Relaxed structures from a DFT study of gaseous Nb(SH)4; name: tetrakis(sulfanyl)niobium

They can include metastable forms and fragments. An ion may have rearranged or come apart. Learned potentials proposed many of the starting structures.

The neutral form of Nb(SH)4 (4 H, 1 Nb and 4 S atoms, doublet), relaxed in ωB97X-D3(BJ):
9
pbc="F F F"
Nb -0.177 -0.015 -0.245
S -2.084 1.269 0.137
H -2.14 1.104 1.471
S 1.529 0.67 1.19
H 1.482 1.984 0.911
S -0.549 -2.293 0.152
H 0.073 -2.293 1.344
S 0.44 0.244 -2.47
H 1.426 -0.67 -2.49

The cation of Nb(SH)4 (4 H, 1 Nb and 4 S atoms, charge +1, singlet), relaxed in ωB97X-D3(BJ):
9
pbc="F F F"
Nb -0.221 0.176 0.031
S -0.567 -0.291 2.236
H -0.935 -1.562 1.97
S -2.238 0.822 -0.778
H -1.653 0.925 -1.995
S 1.187 1.971 -0.038
H 2.212 1.191 0.373
S 0.473 -1.685 -1.118
H 1.742 -1.547 -0.681

The anion of Nb(SH)4 (4 H, 1 Nb and 4 S atoms, charge -1, triplet), relaxed in ωB97X-D3(BJ):
9
pbc="F F F"
Nb 0.213 -0.187 -0.107
S 2.062 1.359 0.118
H 1.87 1.728 1.395
S 0.224 -1.196 2.101
H -1.039 -1.65 2.095
S 0.469 -1.749 -1.943
H -0.038 -1.001 -2.937
S -1.913 0.795 -0.74
H -1.849 1.901 0.017
